Relaxed structures from a DFT study of CH3C(CH)CH2 adsorbed on N-terminated ε-TaN(10-11)

They can include metastable forms and reference structures, such as a clean host or a free molecule. Learned potentials proposed many of the starting structures, and made any amorphous part.

A slab (C4H6N48Ta48), relaxed in rev-vdW-DF2 with the first 56 atoms held:
106
Lattice="10.7408 0 0 0 10.4199 0 0 0 25" pbc="T T F"
N 3.712 1.023 6
N 9.083 3.628 6
N 3.712 6.233 6
N 9.083 8.838 6
Ta 5.541 0 6.553
Ta 0.17 2.605 6.553
Ta 5.541 5.21 6.553
Ta 0.17 7.815 6.553
Ta 2.224 0 6.961
N 7.594 0.559 6.961
Ta 7.594 2.605 6.961
N 2.224 3.164 6.961
Ta 2.224 5.21 6.961
N 7.594 5.769 6.961
Ta 7.594 7.815 6.961
N 2.224 8.374 6.961
Ta 9.648 0 7.369
Ta 4.277 2.605 7.369
Ta 9.648 5.21 7.369
Ta 4.277 7.815 7.369
N 0.735 1.023 7.922
N 6.106 3.628 7.922
N 0.735 6.233 7.922
N 6.106 8.838 7.922
N 5.292 1.023 8.447
N 10.662 3.628 8.447
N 5.292 6.233 8.447
N 10.662 8.838 8.447
Ta 7.12 0 9
Ta 1.75 2.605 9
Ta 7.12 5.21 9
Ta 1.75 7.815 9
Ta 3.803 0 9.408
N 9.174 0.559 9.408
Ta 9.174 2.605 9.408
N 3.803 3.164 9.408
Ta 3.803 5.21 9.408
N 9.174 5.769 9.408
Ta 9.174 7.815 9.408
N 3.803 8.374 9.408
Ta 0.486 0 9.816
Ta 5.857 2.605 9.816
Ta 0.486 5.21 9.816
Ta 5.857 7.815 9.816
N 2.315 1.023 10.369
N 7.685 3.628 10.369
N 2.315 6.233 10.369
N 7.685 8.838 10.369
N 6.872 1.023 10.894
N 1.501 3.628 10.894
N 6.872 6.233 10.894
N 1.501 8.838 10.894
Ta 8.7 0 11.447
Ta 3.33 2.605 11.447
Ta 8.7 5.21 11.447
Ta 3.33 7.815 11.447
N 0.017 0.546 11.847
Ta 0.029 2.583 11.839
N 5.378 3.16 11.847
Ta 5.372 5.202 11.824
Ta 5.39 10.412 11.845
N 10.734 5.761 11.884
Ta 0.013 7.804 11.861
N 5.388 8.371 11.856
Ta 7.438 2.596 12.265
Ta 2.048 5.212 12.279
Ta 7.449 7.83 12.278
Ta 2.075 10.408 12.251
N 3.9 1.021 12.788
N 9.298 3.62 12.817
N 3.906 6.227 12.791
N 9.261 8.864 12.785
N 3.05 3.619 13.324
N 3.062 8.813 13.32
N 8.439 1.015 13.352
N 8.409 6.222 13.382
Ta 4.96 2.627 13.921
Ta 5.006 7.83 13.937
Ta 10.365 10.406 13.912
Ta 10.317 5.214 14.011
Ta 1.543 2.547 14.222
Ta 6.851 0.028 14.257
N 1.64 0.532 14.306
N 6.97 3.135 14.296
Ta 6.885 5.149 14.34
N 1.633 5.804 14.34
Ta 1.519 7.815 14.251
N 6.981 8.462 14.277
Ta 3.723 0.024 14.589
Ta 9.099 2.66 14.617
Ta 3.74 5.253 14.599
Ta 9.101 7.796 14.682
N 0.123 3.507 15.111
N 0.042 8.78 15.135
N 5.35 0.985 15.16
N 5.372 6.184 15.172
C 8.589 4.815 15.679
C 9.373 5.945 16.247
H 8.61 3.917 16.383
C 8.517 7.127 16.642
H 7.466 6.891 16.837
H 0.509 4.954 16.892
C 10.522 5.701 17.229
H 0.306 6.647 17.432
H 8.96 7.746 17.435
H 10.092 5.353 18.185

A slab (C4H6N48Ta48), relaxed in rev-vdW-DF2 with the first 56 atoms held:
106
Lattice="10.7408 0 0 0 10.4199 0 0 0 25" pbc="T T F"
N 3.712 1.023 6
N 9.083 3.628 6
N 3.712 6.233 6
N 9.083 8.838 6
Ta 5.541 0 6.553
Ta 0.17 2.605 6.553
Ta 5.541 5.21 6.553
Ta 0.17 7.815 6.553
Ta 2.224 0 6.961
N 7.594 0.559 6.961
Ta 7.594 2.605 6.961
N 2.224 3.164 6.961
Ta 2.224 5.21 6.961
N 7.594 5.769 6.961
Ta 7.594 7.815 6.961
N 2.224 8.374 6.961
Ta 9.648 0 7.369
Ta 4.277 2.605 7.369
Ta 9.648 5.21 7.369
Ta 4.277 7.815 7.369
N 0.735 1.023 7.922
N 6.106 3.628 7.922
N 0.735 6.233 7.922
N 6.106 8.838 7.922
N 5.292 1.023 8.447
N 10.662 3.628 8.447
N 5.292 6.233 8.447
N 10.662 8.838 8.447
Ta 7.12 0 9
Ta 1.75 2.605 9
Ta 7.12 5.21 9
Ta 1.75 7.815 9
Ta 3.803 0 9.408
N 9.174 0.559 9.408
Ta 9.174 2.605 9.408
N 3.803 3.164 9.408
Ta 3.803 5.21 9.408
N 9.174 5.769 9.408
Ta 9.174 7.815 9.408
N 3.803 8.374 9.408
Ta 0.486 0 9.816
Ta 5.857 2.605 9.816
Ta 0.486 5.21 9.816
Ta 5.857 7.815 9.816
N 2.315 1.023 10.369
N 7.685 3.628 10.369
N 2.315 6.233 10.369
N 7.685 8.838 10.369
N 6.872 1.023 10.894
N 1.501 3.628 10.894
N 6.872 6.233 10.894
N 1.501 8.838 10.894
Ta 8.7 0 11.447
Ta 3.33 2.605 11.447
Ta 8.7 5.21 11.447
Ta 3.33 7.815 11.447
Ta 0.022 2.584 11.843
Ta 5.379 5.208 11.835
Ta 5.389 10.416 11.85
N 0.006 0.542 11.858
N 5.393 3.171 11.861
N 0.009 5.762 11.861
Ta 0.011 7.805 11.858
N 5.384 8.376 11.851
Ta 7.46 2.605 12.273
Ta 2.063 5.21 12.272
Ta 7.441 7.83 12.267
Ta 2.062 10.415 12.262
N 3.899 1.03 12.797
N 9.286 3.625 12.796
N 3.908 6.236 12.797
N 9.255 8.836 12.811
N 3.051 3.608 13.337
N 8.39 6.193 13.277
N 3.043 8.818 13.334
N 8.431 0.993 13.387
Ta 5.001 2.653 13.935
Ta 10.336 5.183 13.929
Ta 4.987 7.834 13.939
Ta 10.354 10.367 13.933
Ta 1.497 2.575 14.237
Ta 6.84 0.003 14.25
N 1.622 0.551 14.324
N 7.005 3.205 14.274
N 1.627 5.809 14.325
Ta 1.487 7.814 14.265
N 6.985 8.418 14.305
Ta 6.96 5.248 14.463
Ta 3.72 0.04 14.587
Ta 3.748 5.261 14.599
Ta 9.05 2.661 14.717
Ta 9.012 7.69 14.659
N 0.061 3.562 15.118
N 5.361 0.983 15.157
N 5.343 6.235 15.196
N 10.722 8.724 15.153
C 8.707 5.955 15.876
C 7.966 4.892 16.561
H 8.903 6.86 16.578
C 8.422 3.446 16.685
H 7.585 2.857 17.099
H 9.274 3.363 17.389
H 6.735 6.39 17.594
C 7.14 5.379 17.751
H 6.293 4.702 17.939
H 7.77 5.38 18.66

A slab (C4H6N48Ta48), relaxed in rev-vdW-DF2 with the first 56 atoms held:
106
Lattice="10.7408 0 0 0 10.4199 0 0 0 25" pbc="T T F"
N 3.712 1.023 6
N 9.083 3.628 6
N 3.712 6.233 6
N 9.083 8.838 6
Ta 5.541 0 6.553
Ta 0.17 2.605 6.553
Ta 5.541 5.21 6.553
Ta 0.17 7.815 6.553
Ta 2.224 0 6.961
N 7.594 0.559 6.961
Ta 7.594 2.605 6.961
N 2.224 3.164 6.961
Ta 2.224 5.21 6.961
N 7.594 5.769 6.961
Ta 7.594 7.815 6.961
N 2.224 8.374 6.961
Ta 9.648 0 7.369
Ta 4.277 2.605 7.369
Ta 9.648 5.21 7.369
Ta 4.277 7.815 7.369
N 0.735 1.023 7.922
N 6.106 3.628 7.922
N 0.735 6.233 7.922
N 6.106 8.838 7.922
N 5.292 1.023 8.447
N 10.662 3.628 8.447
N 5.292 6.233 8.447
N 10.662 8.838 8.447
Ta 7.12 0 9
Ta 1.75 2.605 9
Ta 7.12 5.21 9
Ta 1.75 7.815 9
Ta 3.803 0 9.408
N 9.174 0.559 9.408
Ta 9.174 2.605 9.408
N 3.803 3.164 9.408
Ta 3.803 5.21 9.408
N 9.174 5.769 9.408
Ta 9.174 7.815 9.408
N 3.803 8.374 9.408
Ta 0.486 0 9.816
Ta 5.857 2.605 9.816
Ta 0.486 5.21 9.816
Ta 5.857 7.815 9.816
N 2.315 1.023 10.369
N 7.685 3.628 10.369
N 2.315 6.233 10.369
N 7.685 8.838 10.369
N 6.872 1.023 10.894
N 1.501 3.628 10.894
N 6.872 6.233 10.894
N 1.501 8.838 10.894
Ta 8.7 0 11.447
Ta 3.33 2.605 11.447
Ta 8.7 5.21 11.447
Ta 3.33 7.815 11.447
Ta 0.013 7.809 11.84
Ta 5.396 10.394 11.842
N 0.015 0.565 11.862
Ta 0.02 2.602 11.86
N 5.377 3.162 11.858
Ta 5.378 5.202 11.858
N 0.016 5.769 11.855
N 5.381 8.354 11.852
Ta 2.065 0.005 12.271
Ta 7.432 2.601 12.265
Ta 2.073 5.213 12.276
Ta 7.436 7.812 12.258
N 3.919 1.006 12.796
N 9.271 3.628 12.792
N 3.881 6.233 12.802
N 9.273 8.842 12.793
N 8.422 1.002 13.328
N 8.404 6.211 13.321
N 3.04 8.819 13.323
N 3.073 3.583 13.355
Ta 10.351 0.038 13.941
Ta 4.992 2.573 13.93
Ta 10.336 5.245 13.935
Ta 4.963 7.784 13.927
Ta 6.897 10.366 14.245
N 1.645 0.627 14.34
N 7.015 3.198 14.314
Ta 6.86 5.221 14.261
N 1.582 5.846 14.256
Ta 1.482 7.838 14.256
N 6.997 8.362 14.31
Ta 1.526 2.655 14.41
Ta 9.089 2.644 14.598
Ta 9.094 7.853 14.591
Ta 3.728 10.415 14.592
Ta 3.663 5.13 14.679
N 5.412 0.869 15.138
N 5.372 6.189 15.132
N 10.653 3.635 15.178
N 10.733 8.803 15.16
H 4.66 2.491 16.139
C 4.745 3.599 16.133
C 2.376 4.035 16.211
H 5.719 3.888 16.55
H 1.504 4.448 16.727
C 3.592 4.138 16.861
H 4.617 5.587 18.083
C 3.81 4.843 18.172
H 2.897 5.348 18.512
H 4.119 4.118 18.942

A slab (C4H6N48Ta48), relaxed in rev-vdW-DF2 with the first 56 atoms held:
106
Lattice="10.7408 0 0 0 10.4199 0 0 0 25" pbc="T T F"
N 3.712 1.023 6
N 9.083 3.628 6
N 3.712 6.233 6
N 9.083 8.838 6
Ta 5.541 0 6.553
Ta 0.17 2.605 6.553
Ta 5.541 5.21 6.553
Ta 0.17 7.815 6.553
Ta 2.224 0 6.961
N 7.594 0.559 6.961
Ta 7.594 2.605 6.961
N 2.224 3.164 6.961
Ta 2.224 5.21 6.961
N 7.594 5.769 6.961
Ta 7.594 7.815 6.961
N 2.224 8.374 6.961
Ta 9.648 0 7.369
Ta 4.277 2.605 7.369
Ta 9.648 5.21 7.369
Ta 4.277 7.815 7.369
N 0.735 1.023 7.922
N 6.106 3.628 7.922
N 0.735 6.233 7.922
N 6.106 8.838 7.922
N 5.292 1.023 8.447
N 10.662 3.628 8.447
N 5.292 6.233 8.447
N 10.662 8.838 8.447
Ta 7.12 0 9
Ta 1.75 2.605 9
Ta 7.12 5.21 9
Ta 1.75 7.815 9
Ta 3.803 0 9.408
N 9.174 0.559 9.408
Ta 9.174 2.605 9.408
N 3.803 3.164 9.408
Ta 3.803 5.21 9.408
N 9.174 5.769 9.408
Ta 9.174 7.815 9.408
N 3.803 8.374 9.408
Ta 0.486 0 9.816
Ta 5.857 2.605 9.816
Ta 0.486 5.21 9.816
Ta 5.857 7.815 9.816
N 2.315 1.023 10.369
N 7.685 3.628 10.369
N 2.315 6.233 10.369
N 7.685 8.838 10.369
N 6.872 1.023 10.894
N 1.501 3.628 10.894
N 6.872 6.233 10.894
N 1.501 8.838 10.894
Ta 8.7 0 11.447
Ta 3.33 2.605 11.447
Ta 8.7 5.21 11.447
Ta 3.33 7.815 11.447
Ta 0.023 2.581 11.845
Ta 5.38 5.208 11.838
Ta 5.383 10.417 11.845
N 0.008 0.54 11.85
N 5.382 3.168 11.857
N 0.007 5.766 11.851
Ta 0.011 7.802 11.857
N 5.385 8.377 11.852
Ta 7.439 2.609 12.264
Ta 2.059 5.205 12.266
Ta 7.441 7.819 12.285
Ta 2.062 10.414 12.258
N 3.897 1.027 12.792
N 9.286 3.614 12.804
N 3.905 6.234 12.79
N 9.252 8.836 12.797
N 8.414 0.999 13.318
N 3.053 3.612 13.331
N 3.03 8.817 13.333
N 8.413 6.18 13.373
Ta 4.99 2.642 13.935
Ta 4.975 7.845 13.931
Ta 10.336 10.411 13.916
Ta 10.362 5.161 13.985
Ta 1.507 2.574 14.246
Ta 6.842 0.028 14.255
N 1.627 0.568 14.308
N 7.024 3.145 14.321
N 1.638 5.798 14.323
Ta 1.469 7.83 14.261
N 6.938 8.455 14.296
Ta 6.92 5.222 14.49
Ta 3.711 0.045 14.589
Ta 9.062 2.591 14.61
Ta 3.734 5.264 14.593
Ta 8.996 7.799 14.689
N 0.01 8.815 15.123
N 5.341 0.986 15.167
N 0.017 3.459 15.159
N 5.32 6.25 15.197
C 9.8 6.131 15.804
C 8.397 6.216 16.282
C 7.689 4.943 16.545
H 10.579 6.309 16.566
H 8.406 8.435 16.718
H 8.348 4.103 16.833
H 6.823 4.994 17.22
C 8.097 7.432 17.153
H 7.024 7.532 17.367
H 8.689 7.396 18.086

A slab (C4H6N48Ta48), relaxed in rev-vdW-DF2 with the first 56 atoms held:
106
Lattice="10.7408 0 0 0 10.4199 0 0 0 25" pbc="T T F"
N 3.712 1.023 6
N 9.083 3.628 6
N 3.712 6.233 6
N 9.083 8.838 6
Ta 5.541 0 6.553
Ta 0.17 2.605 6.553
Ta 5.541 5.21 6.553
Ta 0.17 7.815 6.553
Ta 2.224 0 6.961
N 7.594 0.559 6.961
Ta 7.594 2.605 6.961
N 2.224 3.164 6.961
Ta 2.224 5.21 6.961
N 7.594 5.769 6.961
Ta 7.594 7.815 6.961
N 2.224 8.374 6.961
Ta 9.648 0 7.369
Ta 4.277 2.605 7.369
Ta 9.648 5.21 7.369
Ta 4.277 7.815 7.369
N 0.735 1.023 7.922
N 6.106 3.628 7.922
N 0.735 6.233 7.922
N 6.106 8.838 7.922
N 5.292 1.023 8.447
N 10.662 3.628 8.447
N 5.292 6.233 8.447
N 10.662 8.838 8.447
Ta 7.12 0 9
Ta 1.75 2.605 9
Ta 7.12 5.21 9
Ta 1.75 7.815 9
Ta 3.803 0 9.408
N 9.174 0.559 9.408
Ta 9.174 2.605 9.408
N 3.803 3.164 9.408
Ta 3.803 5.21 9.408
N 9.174 5.769 9.408
Ta 9.174 7.815 9.408
N 3.803 8.374 9.408
Ta 0.486 0 9.816
Ta 5.857 2.605 9.816
Ta 0.486 5.21 9.816
Ta 5.857 7.815 9.816
N 2.315 1.023 10.369
N 7.685 3.628 10.369
N 2.315 6.233 10.369
N 7.685 8.838 10.369
N 6.872 1.023 10.894
N 1.501 3.628 10.894
N 6.872 6.233 10.894
N 1.501 8.838 10.894
Ta 8.7 0 11.447
Ta 3.33 2.605 11.447
Ta 8.7 5.21 11.447
Ta 3.33 7.815 11.447
Ta 5.386 5.198 11.847
N 0.01 5.762 11.847
Ta 0.014 7.805 11.839
N 0.019 0.55 11.859
Ta 0.02 2.592 11.852
N 5.377 3.156 11.85
N 5.378 8.377 11.853
Ta 5.388 10.415 11.856
Ta 2.069 -0.001 12.28
Ta 7.433 2.606 12.26
Ta 2.076 5.195 12.251
Ta 7.436 7.815 12.27
N 3.894 1.017 12.799
N 9.267 3.623 12.79
N 3.912 6.245 12.807
N 9.281 8.835 12.794
N 8.424 1.011 13.315
N 8.402 6.208 13.334
N 3.062 3.614 13.372
N 3.049 8.787 13.406
Ta 10.361 0.012 13.932
Ta 4.973 2.587 13.925
Ta 10.32 5.222 13.917
Ta 5.014 7.826 13.912
Ta 6.848 5.183 14.247
N 1.561 5.724 14.219
Ta 6.89 0.027 14.252
N 1.618 0.607 14.326
Ta 1.493 2.62 14.269
N 6.996 3.166 14.32
N 7.021 8.432 14.319
Ta 1.507 7.759 14.356
Ta 3.675 0.006 14.635
Ta 9.086 2.627 14.594
Ta 9.115 7.856 14.602
Ta 3.631 5.354 14.693
N 5.393 0.976 15.133
N 5.413 6.184 15.122
N 10.72 3.579 15.158
N 10.733 8.802 15.182
C 2.762 6.844 16.14
C 4.355 8.78 16.115
H 5.228 8.099 16.218
H 1.817 6.485 16.6
C 3.098 8.144 16.567
H 4.636 9.662 16.724
H 2.318 9.912 17.595
C 2.349 8.815 17.698
H 1.314 8.454 17.765
H 2.857 8.595 18.655
